Relaxed structures from a DFT study of one Cl2 molecule in porous organosilicate glass (SiCOH) with two methyl groups to three Si (modelled as Si27C18O45H54)

They can include metastable forms, forms that only their symmetry keeps from distorting, and reference structures, such as a clean host or a free molecule. Many lattices were held, and may come from another functional. Learned potentials proposed many of the starting structures, and made any amorphous part.

A cell of the film with one added Cl2 (18 C, 2 Cl, 54 H, 45 O and 27 Si atoms), relaxed in r2SCAN+rVV10:
146
Lattice="13.2797 -0.2623 0.3669 -0.2554 13.3476 0.0317 0.3638 0.0324 12.6453" pbc="T T T"
Si 6.61 3.264 0.258
O 10.104 1.598 0.385
O 8.191 3.404 0.536
O 3.429 0.389 0.552
O 4.149 6.496 0.588
Si 3.745 8.055 0.698
O 5.099 8.948 0.685
O 6.753 10.962 0.769
Si 11.976 4.696 0.917
Si 12.088 12.367 1.009
O 11.722 8.359 1.135
Si 7.461 12.364 1.103
H 1.401 2.457 1.326
Si 9.508 2.812 1.261
O 10.6 3.977 1.395
O 6.596 0.075 1.563
O 5.906 2.608 1.56
H 12.525 1.344 1.689
H 2.936 3.225 1.736
H 0.625 5.933 1.704
O 11.985 10.924 1.729
C 2.226 2.448 2.044
Si 3.071 0.82 2.075
O 2.912 8.259 2.053
O 0.561 9.43 2.076
C 12.373 0.387 2.198
Si 12.265 9.421 2.224
O 8.559 12.142 2.267
C 12.964 5.203 2.383
Si 5.97 1.268 2.46
H 11.412 0.441 2.721
O 9.144 2.264 2.732
O 1.944 13.015 2.842
H 13.169 0.243 2.932
O 4.475 0.9 2.92
H 1.833 2.718 3.029
H 13.208 4.34 3.011
H 12.404 5.925 2.987
Si 1.871 9.097 2.974
O 2.593 10.498 3.388
O 11.47 9.167 3.611
O 6.863 1.494 3.787
Si 8.603 12.047 3.897
Si 2.083 11.903 4.027
Si 8.461 1.684 4.083
H 1.003 7.146 4.186
H 6.914 10.286 4.192
H 6.175 11.887 4.182
O 9.885 11.165 4.309
O 9.085 0.218 4.425
C 1.432 8.114 4.465
C 7.038 11.317 4.539
O 0.583 11.67 4.602
H 11.753 -0.013 4.845
H 8.816 8.234 4.834
Si 10.668 9.846 4.85
H 4.262 12.44 5.033
H 2.315 7.928 5.084
H 0.695 8.652 5.071
H 8.286 3.812 5.264
C 3.223 12.437 5.368
C 8.721 2.833 5.486
C 9.52 8.612 5.582
H 7.009 11.317 5.633
H 3.242 0.101 5.678
H 9.788 2.971 5.683
C 12.137 -0.112 5.861
H 10.079 7.759 5.978
O 11.715 10.358 5.987
H 12.822 0.724 6.05
Si 12.737 11.619 6.118
H 3.134 11.758 6.224
H 8.253 2.449 6.397
H 8.946 9.049 6.405
H 11.294 -0.018 6.549
O 0.169 11.809 7.218
H 1.8 1.305 7.373
H 11.713 2.791 7.797
H 10.222 1.843 7.859
H 3.017 3.765 8.022
H 2.916 0.158 8.141
C 1.953 0.664 8.248
H 6.143 0.785 8.249
C 10.959 2.372 8.47
H 4.47 4.649 8.495
Si 0.316 12.812 8.49
H 6.943 2.337 8.562
H 0.333 4.682 8.588
C 3.444 4.415 8.793
H 2.876 5.35 8.796
H 1.182 8.983 8.929
O 12.437 -0.01 8.984
C 6.718 1.353 8.987
H 10.443 3.201 8.966
H 2.013 1.301 9.136
H 2.406 7.718 9.145
H 2.879 9.424 9.143
H 7.669 0.837 9.161
C 2.101 8.72 9.464
Si 11.681 1.223 9.712
O 0.57 11.894 9.805
H 0.592 5.818 9.928
H 6.16 5.917 9.863
C 13.312 4.669 9.978
H 12.252 4.942 9.968
H 4.782 7.016 10.077
H 11.68 7.725 10.077
H 5.514 9.717 10.244
O 4.37 2.268 10.37
Si 3.403 3.568 10.435
H 6.575 11.133 10.397
O 10.459 0.62 10.605
Si 5.806 1.531 10.571
C 5.636 6.554 10.583
O 12.747 1.961 10.695
H 7.209 9.515 10.729
O 1.895 3.085 10.79
Si 0.328 3.527 10.775
H 12.088 9.304 10.767
C 6.328 10.157 10.829
H 6.324 7.349 10.878
Cl 9.08 5.858 10.995
C 11.597 8.345 10.975
O 2.799 12.412 11.094
O 5.49 0.064 11.2
H 10.539 8.553 11.154
Si 1.293 11.836 11.246
Si 1.854 8.814 11.288
O 6.735 2.38 11.598
O 3.914 4.54 11.632
O 1.323 10.291 11.715
O 0.745 7.745 11.807
O 3.258 8.503 12.028
Si 5.093 5.579 12.051
Si 4.032 12.748 12.09
Si 10.304 0.27 12.173
Si 12.406 7.552 12.426
O 0.513 12.698 12.359
O 8.575 12.982 12.439
Cl 8.712 6.957 12.599
Si 5.858 10.375 12.595
O 13.18 3.671 12.653
O 6.345 4.754 12.669
O 11.93 6.015 12.652
O 4.579 11.377 12.743
O 11.177 12.558 12.651

A cell of the film (18 C, 54 H, 45 O and 27 Si atoms), relaxed in r2SCAN+rVV10:
144
Lattice="13.2797 -0.2623 0.3669 -0.2554 13.3476 0.0317 0.3638 0.0324 12.6453" pbc="T T T"
Si 6.668 3.294 0.297
O 10.145 1.569 0.418
O 3.374 0.487 0.523
O 8.26 3.4 0.541
O 4.202 6.518 0.611
O 5.021 9.007 0.645
Si 3.714 8.053 0.712
O 6.71 10.996 0.697
Si 12.004 4.664 0.982
Si 12.089 12.338 1.019
Si 7.442 12.375 1.07
O 11.665 8.34 1.153
Si 9.544 2.773 1.301
H 1.358 2.522 1.415
O 6.596 0.1 1.546
O 10.666 3.901 1.499
O 5.966 2.648 1.605
H 12.533 1.312 1.709
H 0.639 5.982 1.719
O 12.016 10.894 1.739
H 2.904 3.282 1.796
O 0.557 9.346 2.042
Si 3.05 0.868 2.068
C 2.206 2.496 2.105
O 2.928 8.235 2.099
C 12.371 0.354 2.213
Si 12.263 9.384 2.229
O 8.526 12.108 2.238
C 13.005 5.215 2.422
Si 5.975 1.279 2.465
H 11.406 0.411 2.728
O 9.118 2.205 2.747
H 0.02 4.631 2.682
O 1.937 13.038 2.81
O 4.467 0.927 2.889
H 13.16 0.202 2.953
H 12.432 5.919 3.036
Si 1.858 9.084 2.978
H 1.845 2.738 3.11
O 2.542 10.513 3.352
O 11.506 9.147 3.639
O 6.843 1.454 3.817
Si 8.573 11.985 3.865
Si 2.054 11.924 3.993
Si 8.445 1.623 4.103
H 6.906 10.202 4.137
H 6.144 11.792 4.126
H 1.021 7.157 4.248
O 9.861 11.109 4.266
O 9.049 0.146 4.423
C 1.42 8.145 4.497
C 7.012 11.233 4.49
O 0.549 11.717 4.567
H 11.669 -0.001 4.862
H 8.865 8.175 4.864
Si 10.675 9.831 4.855
H 4.241 12.445 4.989
H 2.298 8.006 5.136
H 0.66 8.684 5.073
H 8.318 3.741 5.31
C 3.205 12.439 5.333
C 8.738 2.752 5.515
C 9.556 8.584 5.608
H 6.971 11.227 5.584
H 3.229 0.1 5.657
H 9.81 2.869 5.7
C 12.1 -0.081 5.86
H 12.784 0.763 6.007
H 10.135 7.751 6.02
O 11.701 10.394 5.988
Si 12.72 11.66 6.103
H 3.121 11.752 6.182
H 8.274 2.365 6.426
H 8.969 9.019 6.422
H 11.288 0.014 6.585
O 0.177 11.854 7.19
H 1.851 1.327 7.377
H 10.27 1.91 7.921
H 11.756 2.866 7.869
H 3.04 3.859 8.032
H 2.955 0.159 8.131
C 1.997 0.674 8.245
H 6.245 0.813 8.279
C 11.006 2.433 8.538
H 4.481 4.763 8.504
Si 0.342 12.841 8.472
H 7.079 2.339 8.626
H 0.365 4.697 8.636
C 3.463 4.504 8.81
H 2.876 5.426 8.836
H 1.206 8.97 8.902
O 12.478 0.042 8.971
C 6.807 1.362 9.04
H 10.486 3.251 9.048
H 2.068 1.3 9.14
H 2.418 7.702 9.162
H 2.895 9.405 9.171
H 7.735 0.819 9.251
C 2.106 8.706 9.467
Si 11.739 1.256 9.746
O 0.571 11.906 9.781
H 6.272 5.956 9.907
C 13.343 4.679 10.026
H 12.277 4.931 10.016
H 0.604 5.84 9.975
H 11.447 7.616 10.141
H 5.015 7.179 10.174
H 5.318 9.787 10.237
O 4.425 2.327 10.319
H 6.371 11.213 10.337
Si 3.464 3.629 10.437
O 10.523 0.627 10.63
Si 5.839 1.573 10.587
H 7.037 9.6 10.627
O 12.825 1.962 10.733
C 5.812 6.607 10.659
O 1.965 3.144 10.832
Si 0.385 3.541 10.82
C 6.158 10.234 10.778
H 11.581 9.232 10.855
H 6.579 7.31 10.996
C 11.3 8.193 11.059
O 2.779 12.456 11.08
O 5.471 0.116 11.216
Si 1.284 11.849 11.228
H 10.234 8.177 11.306
Si 1.791 8.804 11.281
O 6.74 2.421 11.639
O 4.029 4.581 11.625
O 0.612 7.78 11.727
O 1.326 10.305 11.696
Si 5.193 5.619 12.086
O 3.147 8.424 12.077
Si 3.992 12.82 12.09
Si 10.326 0.256 12.187
O 0.495 12.696 12.346
Si 12.294 7.512 12.447
O 8.577 13.005 12.422
Si 5.774 10.438 12.568
O 13.226 3.668 12.701
O 6.442 4.804 12.728
O 11.889 5.962 12.722
O 11.161 12.51 12.678
O 4.519 11.458 12.782

A cell of the film with one added Cl2 (18 C, 2 Cl, 54 H, 45 O and 27 Si atoms), relaxed in r2SCAN+rVV10:
146
Lattice="12.8993 0.5674 -0.1927 0.5635 13.8189 0.6323 -0.2116 0.6282 13.1266" pbc="T T T"
H 8.147 2.699 0.032
O 0.833 2.934 0.474
H 3.889 0.45 0.636
O 10.23 6.752 0.565
C 7.628 2.079 0.77
O 1.085 12.317 0.824
H 6.625 2.488 0.923
Si 8.162 14.149 0.851
O 7.02 10.674 1.028
O 9.627 13.462 1.049
O 2.061 6.095 1.224
O 11.025 11.324 1.645
O 0.774 0.641 1.739
H 8.177 2.172 1.713
O 7.079 13.263 1.688
Si 0.5 2.218 1.875
O 12.493 6.646 1.932
H 4.315 11.8 1.861
O 11.854 3.099 2.091
Cl 5.66 5.336 2.063
Si 10.869 6.694 2.058
Si 10.646 12.833 2.13
Si 6.737 11.752 2.209
O 11.992 13.713 2.188
H 1.003 8.837 2.266
Si 0.709 12.961 2.268
Cl 7.632 5.298 2.365
Si 1.136 6.419 2.526
O 10.405 5.261 2.721
C 4.979 11.665 2.722
H 10.756 9.028 2.81
O 1.459 2.821 3.04
H 9.2 8.213 3.021
C 10.285 8.085 3.102
C 1.322 8.161 3.067
H 4.756 10.692 3.172
Si 11.198 3.974 3.298
H 2.362 8.39 3.32
O 7.738 11.391 3.445
H 2.396 11.644 3.471
H 4.754 12.442 3.46
H 7.053 2.711 3.593
H 0.787 10.93 3.607
C 1.337 11.876 3.607
O 9.979 12.799 3.599
O 1.588 5.399 3.716
H 0.708 8.364 3.95
H 5.495 2.04 4.094
O 10.157 3.073 4.127
Si 1.149 3.924 4.202
H 10.525 7.892 4.153
O 12.429 4.458 4.26
C 6.48 2.357 4.453
Si 8.715 12.205 4.46
H 12.545 1.223 4.647
H 1.208 12.341 4.588
H 11.818 13.916 4.8
H 2.35 0.545 5.104
H 6.331 3.212 5.122
O 7.864 13.449 5.061
Si 7.346 0.987 5.321
Si 10.337 2.017 5.369
H 9.901 10.259 5.356
O 1.933 3.558 5.549
O 8.902 1.337 5.628
C 12.173 14.569 5.6
C 9.353 11.105 5.782
H 3.866 1.067 5.862
C 2.804 0.876 6.045
H 8.537 10.711 6.396
H 10.034 11.657 6.438
H 12.407 13.959 6.478
Si 1.972 2.383 6.689
O 10.738 2.861 6.694
O 6.643 0.689 6.756
H 12.231 5.551 6.831
O 0.441 2.036 7.105
H 3.298 13.874 7.399
Si 12.019 3.245 7.614
C 12.163 5.069 7.812
H 7.973 3.334 7.909
O 2.732 3.011 7.976
Si 6.571 1.331 8.246
H 11.291 5.482 8.331
O 5.158 2.114 8.387
H 11.964 12.425 8.463
H 8.926 2.005 8.567
C 7.949 2.494 8.612
H 0.154 4.762 8.585
O 11.794 2.496 9.044
Si 3.809 2.627 9.127
H 10.326 12.356 9.149
C 11.346 12.716 9.318
H 11.323 13.81 9.361
H 4.48 4.945 9.531
H 7.816 2.898 9.622
O 7.164 13.896 9.916
O 3.201 1.405 10.018
C 4.145 4.113 10.158
H 9.439 5.834 10.284
Si 12.027 2.667 10.636
H 3.241 4.431 10.688
O 12.291 10.405 10.733
H 4.926 3.918 10.901
Si 12.034 12.019 10.867
H 8.434 7.121 10.969
H 3.557 7.385 11.045
O -0.033 3.488 11.052
H 7.363 9.132 11.132
H 9.768 3.462 11.194
C 9.1 6.291 11.219
O 0.055 0.903 11.39
H 9.904 1.703 11.366
C 10.423 2.655 11.535
O 11.316 8.068 11.478
O 0.552 12.139 11.455
Si 6.921 13.525 11.459
O 7.598 12.094 11.75
H 8.514 5.549 11.772
O 5.345 13.433 11.804
Si 12.298 9.282 11.902
H 5.812 9.533 11.875
O 1.217 5.583 12.031
Si 4.011 14.342 11.997
C 3.549 7.218 12.126
C 6.873 9.365 12.082
O 10.99 12.229 12.12
Si 10.519 6.86 12.233
O 2.798 13.276 12.172
Si 0.117 4.445 12.343
H 4.205 6.371 12.345
O 0.89 8.183 12.367
Si 1.204 13.273 12.397
O 7.59 14.685 12.39
O 11.573 5.648 12.495
H 10.566 2.763 12.617
H 3.968 8.103 12.613
H 4.442 2.299 12.741
Si 1.849 6.917 12.732
H 6.966 8.498 12.744
C 3.574 1.636 12.827
Si 7.619 10.867 12.819
H 2.681 2.266 12.901
O 9.176 10.596 13.201
O 11.736 9.989 13.269
Si 10.657 11.208 13.343

A cell of the film with one added Cl2 (18 C, 2 Cl, 54 H, 45 O and 27 Si atoms), relaxed in r2SCAN+rVV10:
146
Lattice="12.8993 0.5674 -0.1927 0.5635 13.8189 0.6323 -0.2116 0.6282 13.1266" pbc="T T T"
H 8.187 2.706 0.05
O 0.841 2.93 0.465
H 3.869 0.425 0.617
O 10.163 6.683 0.561
C 7.644 2.096 0.779
O 1.121 12.312 0.821
H 6.64 2.512 0.903
Si 8.181 14.163 0.865
O 7.015 10.69 1.033
O 9.651 13.485 1.065
O 1.956 6.094 1.223
O 0.816 0.637 1.737
H 8.169 2.186 1.736
O 11.035 11.336 1.66
O 7.1 13.276 1.703
Si 0.516 2.212 1.869
H 4.338 11.814 1.911
O 12.403 6.67 1.96
O 11.865 3.065 2.078
Si 10.777 6.631 2.069
Si 10.671 12.851 2.142
H 0.987 8.844 2.228
Si 6.762 11.764 2.225
O 12.028 13.716 2.186
Si 0.745 12.959 2.266
Si 1.051 6.431 2.533
O 10.373 5.184 2.72
H 10.519 8.967 2.79
C 5.011 11.681 2.765
O 1.462 2.837 3.034
H 9.027 8.054 3.04
C 10.118 7.998 3.102
C 1.258 8.177 3.053
H 4.793 10.709 3.218
Si 11.186 3.917 3.29
H 2.29 8.388 3.348
O 7.786 11.393 3.439
H 2.416 11.595 3.439
H 4.794 12.459 3.505
H 0.787 10.941 3.627
C 1.371 11.867 3.601
O 10.009 12.825 3.613
H 7.244 2.789 3.681
O 1.514 5.417 3.725
H 0.613 8.419 3.905
H 5.648 2.116 4.053
O 10.172 2.975 4.112
Si 1.121 3.926 4.203
H 10.386 7.84 4.153
O 12.406 4.409 4.264
C 6.614 2.4 4.484
Si 8.746 12.214 4.466
H 12.596 1.191 4.615
H 1.286 12.344 4.581
H 11.89 13.824 4.869
H 2.369 0.575 5.072
O 7.871 13.45 5.058
H 6.435 3.219 5.189
Si 7.405 0.973 5.337
Si 10.39 1.951 5.376
H 9.942 10.276 5.375
O 1.923 3.575 5.544
C 12.252 14.525 5.625
O 8.973 1.238 5.662
H 3.889 1.096 5.823
C 9.388 11.123 5.793
C 2.829 0.898 6.012
Cl 12.488 8.631 6.363
H 8.576 10.73 6.412
H 10.07 11.681 6.445
H 12.537 13.964 6.521
Si 1.993 2.395 6.678
O 10.772 2.834 6.681
O 6.669 0.693 6.759
H 12.225 5.536 6.827
O 0.474 2.031 7.12
H 3.333 13.889 7.358
Si 12.039 3.232 7.613
C 12.16 5.056 7.808
H 7.995 3.346 7.887
O 2.77 3.022 7.955
Si 6.602 1.34 8.248
Cl 12.349 9.346 8.222
H 11.281 5.462 8.321
O 5.187 2.117 8.396
H 11.955 12.467 8.475
H 8.956 2.026 8.554
C 7.977 2.512 8.598
H 0.146 4.766 8.582
O 11.805 2.477 9.039
Si 3.829 2.63 9.118
H 10.315 12.373 9.151
C 11.331 12.739 9.332
H 11.3 13.832 9.393
H 4.493 4.946 9.541
H 7.847 2.926 9.604
O 7.208 13.911 9.925
O 3.21 1.403 9.997
C 4.154 4.11 10.161
H 9.488 5.853 10.224
Si 12.034 2.648 10.63
H 3.246 4.425 10.686
O 12.24 10.399 10.728
H 4.931 3.911 10.908
H 8.435 7.087 10.93
Si 12.014 12.028 10.874
O -0.034 3.472 11.05
H 3.589 7.35 11.11
H 7.384 9.147 11.139
H 9.777 3.445 11.185
C 9.114 6.264 11.167
O 0.062 0.883 11.381
H 9.906 1.685 11.354
C 10.427 2.634 11.527
O 11.279 8.07 11.507
O 0.548 12.112 11.466
Si 6.943 13.539 11.464
H 8.533 5.486 11.672
O 7.619 12.107 11.761
O 5.363 13.442 11.786
Si 12.271 9.277 11.91
H 5.826 9.534 11.877
O 1.206 5.582 12.013
Si 4.016 14.334 11.972
C 6.888 9.376 12.087
O 10.982 12.238 12.133
O 2.808 13.258 12.131
Si 10.496 6.832 12.232
C 3.534 7.217 12.194
Si 0.115 4.436 12.336
O 0.871 8.185 12.332
Si 1.218 13.256 12.388
O 7.603 14.696 12.406
O 11.572 5.639 12.492
H 4.185 6.382 12.469
H 10.569 2.74 12.609
H 4.43 2.281 12.735
Si 1.812 6.915 12.737
H 3.923 8.122 12.669
H 6.988 8.51 12.748
C 3.562 1.618 12.811
Si 7.624 10.88 12.83
H 2.668 2.247 12.882
O 9.178 10.603 13.227
O 11.738 10.003 13.275
Si 10.657 11.219 13.361

A cell of the film with one added Cl2 (18 C, 2 Cl, 54 H, 45 O and 27 Si atoms), relaxed in r2SCAN+rVV10:
146
Lattice="12.8993 0.5674 -0.1927 0.5635 13.8189 0.6323 -0.2116 0.6282 13.1266" pbc="T T T"
H 8.152 2.694 0.144
O 0.875 2.917 0.436
H 3.894 0.433 0.619
O 10.165 6.688 0.58
C 7.598 2.047 0.831
O 1.092 12.341 0.798
Si 8.178 14.137 0.849
H 6.585 2.445 0.944
O 6.971 10.58 1.063
O 9.654 13.481 1.066
O 1.883 6.076 1.224
O 7.09 13.199 1.618
O 0.833 0.642 1.732
O 11.073 11.354 1.68
H 8.096 2.104 1.805
Si 0.54 2.219 1.847
H 4.322 11.78 1.922
O 11.888 3.08 2.045
Si 10.744 6.64 2.102
O 12.368 6.732 2.051
Cl 5.85 8.215 2.136
Si 10.681 12.865 2.148
Si 6.745 11.72 2.215
O 12.027 13.747 2.197
H 0.987 8.863 2.281
Si 0.743 12.974 2.253
Si 1.037 6.448 2.561
O 10.371 5.173 2.729
H 10.358 8.96 2.807
C 5.001 11.697 2.779
Cl 4.969 6.582 2.868
O 1.485 2.848 3.011
H 8.912 7.971 3.045
C 10.004 7.973 3.122
C 1.305 8.186 3.081
Si 11.199 3.904 3.272
H 2.358 8.379 3.305
H 4.767 10.769 3.308
O 7.788 11.395 3.424
H 2.421 11.602 3.406
H 4.81 12.536 3.456
H 0.796 10.939 3.593
C 1.375 11.868 3.573
O 10.008 12.835 3.615
O 1.521 5.418 3.733
H 7.241 2.871 3.757
H 0.718 8.418 3.975
H 5.647 2.171 4.091
O 10.192 2.94 4.077
Si 1.132 3.92 4.191
H 10.269 7.834 4.176
O 12.418 4.385 4.252
C 6.609 2.441 4.54
Si 8.729 12.239 4.451
H 12.61 1.175 4.619
H 1.293 12.338 4.556
H 11.915 13.797 4.877
O 7.847 13.493 4.999
H 2.355 0.569 5.053
Si 7.405 0.98 5.329
H 6.421 3.226 5.28
Si 10.4 1.934 5.355
H 9.904 10.322 5.419
O 1.934 3.561 5.531
O 8.981 1.224 5.639
C 12.268 14.506 5.63
H 3.878 1.073 5.807
C 9.34 11.173 5.812
C 2.817 0.881 5.996
H 8.513 10.787 6.416
H 10.001 11.746 6.471
H 12.551 13.957 6.533
Si 1.996 2.384 6.668
O 10.775 2.835 6.65
O 6.692 0.645 6.751
H 12.255 5.537 6.778
O 0.478 2.033 7.121
H 3.315 13.867 7.336
Si 12.035 3.243 7.589
C 12.158 5.07 7.762
O 2.79 3.012 7.934
H 7.979 3.311 7.876
Si 6.609 1.289 8.241
H 11.265 5.482 8.245
O 5.181 2.041 8.382
H 11.91 12.448 8.482
H 8.953 2.005 8.552
C 7.968 2.481 8.59
H 0.126 4.78 8.562
O 11.78 2.513 9.023
Si 3.844 2.615 9.1
H 10.28 12.416 9.187
C 11.31 12.75 9.346
H 11.315 13.845 9.391
H 4.585 4.919 9.475
H 7.831 2.897 9.595
O 7.232 13.863 9.922
O 3.188 1.431 10.008
C 4.224 4.105 10.111
H 9.549 5.782 10.269
Si 12.024 2.67 10.614
H 3.33 4.457 10.637
O 12.236 10.415 10.739
O 12.841 4.07 10.843
H 4.998 3.895 10.858
H 8.481 7.042 10.903
Si 12.008 12.033 10.881
H 7.49 9.211 11.078
H 9.759 3.431 11.193
C 9.153 6.229 11.187
H 3.649 7.35 11.191
O 0.069 0.907 11.343
H 9.919 1.675 11.361
O 0.544 12.132 11.447
C 10.427 2.632 11.527
O 11.271 8.083 11.521
Si 6.944 13.538 11.469
O 7.061 0.89 11.749
H 8.559 5.471 11.707
O 7.588 12.106 11.825
O 5.361 13.474 11.774
Si 12.271 9.293 11.909
H 5.918 9.407 11.865
O 1.235 5.584 11.994
C 6.994 9.336 12.046
Si 4.008 14.354 11.975
O 2.804 13.274 12.132
O 10.987 12.252 12.151
Si 0.137 4.448 12.329
Si 10.515 6.837 12.258
C 3.544 7.231 12.274
O 0.87 8.187 12.32
Si 1.21 13.278 12.367
O 11.615 5.669 12.537
H 10.579 2.741 12.608
H 4.186 6.403 12.591
H 4.43 2.299 12.729
Si 1.804 6.921 12.747
H 7.186 8.446 12.652
C 3.567 1.63 12.818
H 3.908 8.143 12.757
H 2.671 2.253 12.907
Si 7.633 10.851 12.854
O 11.743 10.007 13.287
O 9.184 10.64 13.286
Si 10.676 11.233 13.383

A cell of the film with one added Cl2 (18 C, 2 Cl, 54 H, 45 O and 27 Si atoms), relaxed in r2SCAN+rVV10:
146
Lattice="12.8993 0.5674 -0.1927 0.5635 13.8189 0.6323 -0.2116 0.6282 13.1266" pbc="T T T"
H 8.135 2.714 -0.006
O 0.844 2.93 0.444
H 3.855 0.434 0.593
O 10.113 6.657 0.568
C 7.604 2.101 0.73
H 6.585 2.484 0.828
O 1.127 12.317 0.8
Si 8.187 14.16 0.852
O 7.003 10.68 1.037
O 9.665 13.511 1.079
O 1.866 6.161 1.237
O 0.837 0.639 1.719
H 8.108 2.234 1.692
O 11.028 11.345 1.68
O 7.111 13.271 1.694
Si 0.517 2.208 1.842
O 11.865 3.05 2.05
O 12.327 6.683 2.008
H 4.352 11.82 1.957
Cl 5.743 5.059 2.055
Si 10.704 6.597 2.085
Cl 4.151 3.875 2.158
Si 6.778 11.762 2.227
Si 10.685 12.868 2.15
Si 0.764 12.96 2.248
O 12.049 13.719 2.185
H 0.863 8.878 2.34
Si 0.976 6.458 2.562
O 10.332 5.132 2.721
H 10.339 8.92 2.779
C 5.038 11.69 2.801
O 1.465 2.848 3.004
H 8.896 7.943 3.065
C 9.989 7.938 3.113
C 1.173 8.188 3.132
Si 11.173 3.874 3.275
H 4.824 10.722 3.264
H 2.216 8.4 3.388
O 7.825 11.395 3.424
H 2.444 11.589 3.402
H 4.837 12.474 3.539
H 0.813 10.952 3.625
C 1.404 11.871 3.579
O 10.032 12.852 3.626
H 7.329 2.777 3.688
O 1.466 5.422 3.725
H 0.561 8.386 4.017
H 5.717 2.186 4.12
O 10.186 2.904 4.096
Si 1.104 3.922 4.188
O 12.392 4.37 4.248
H 10.279 7.809 4.161
C 6.71 2.42 4.514
Si 8.768 12.222 4.461
H 12.647 1.161 4.618
H 1.341 12.36 4.555
H 11.953 13.778 4.883
H 2.396 0.576 5.051
O 7.878 13.446 5.055
H 6.599 3.249 5.222
Si 7.45 0.958 5.348
Si 10.429 1.901 5.373
H 9.978 10.293 5.371
O 1.917 3.568 5.521
C 12.308 14.489 5.632
O 9.028 1.165 5.681
H 3.918 1.108 5.79
C 9.408 11.129 5.788
C 2.861 0.905 5.988
H 8.592 10.721 6.392
H 10.069 11.696 6.452
H 12.599 13.941 6.534
Si 2.018 2.395 6.66
O 10.807 2.808 6.663
O 6.696 0.683 6.76
H 12.256 5.515 6.783
O 0.51 2.015 7.125
H 3.374 13.896 7.335
Si 12.067 3.219 7.598
C 12.182 5.048 7.77
O 2.807 3.037 7.922
H 8.015 3.333 7.91
Si 6.621 1.324 8.25
H 11.297 5.454 8.271
O 5.21 2.11 8.393
H 11.849 12.446 8.475
H 8.976 2.004 8.56
C 7.999 2.491 8.611
H 0.161 4.764 8.551
O 11.825 2.488 9.034
Si 3.848 2.635 9.1
H 10.23 12.43 9.206
C 11.264 12.76 9.345
H 11.275 13.855 9.379
H 4.524 4.948 9.539
H 7.87 2.893 9.622
O 7.217 13.889 9.917
O 3.207 1.413 9.971
C 4.171 4.111 10.15
H 9.509 5.828 10.226
Si 12.04 2.675 10.625
H 3.258 4.43 10.665
O 12.206 10.435 10.736
H 4.934 3.906 10.909
H 8.436 7.059 10.907
Si 11.978 12.054 10.879
O -0.05 3.516 11.035
H 9.768 3.442 11.167
C 9.122 6.247 11.16
H 3.589 7.418 11.177
H 7.405 9.104 11.172
H 9.923 1.686 11.345
O 0.084 0.931 11.398
O 0.511 12.168 11.434
C 10.43 2.644 11.514
O 11.247 8.094 11.529
Si 6.941 13.517 11.454
H 8.543 5.471 11.671
O 7.586 12.072 11.751
O 5.359 13.453 11.768
Si 12.248 9.309 11.903
H 5.842 9.471 11.91
Si 4.009 14.342 11.947
O 1.21 5.605 12.026
C 6.907 9.337 12.118
O 2.8 13.265 12.097
Si 10.482 6.84 12.24
O 10.969 12.27 12.159
Si 0.115 4.461 12.332
C 3.519 7.248 12.255
O 0.851 8.21 12.294
Si 1.211 13.281 12.367
O 7.625 14.661 12.393
O 11.578 5.666 12.512
H 4.154 6.395 12.51
H 10.567 2.756 12.596
H 4.419 2.289 12.715
C 3.551 1.625 12.786
Si 1.783 6.954 12.753
H 3.916 8.129 12.768
H 7.026 8.481 12.79
Si 7.618 10.864 12.839
H 2.658 2.256 12.853
O 9.174 10.619 13.241
O 11.733 10.02 13.286
Si 10.653 11.236 13.376
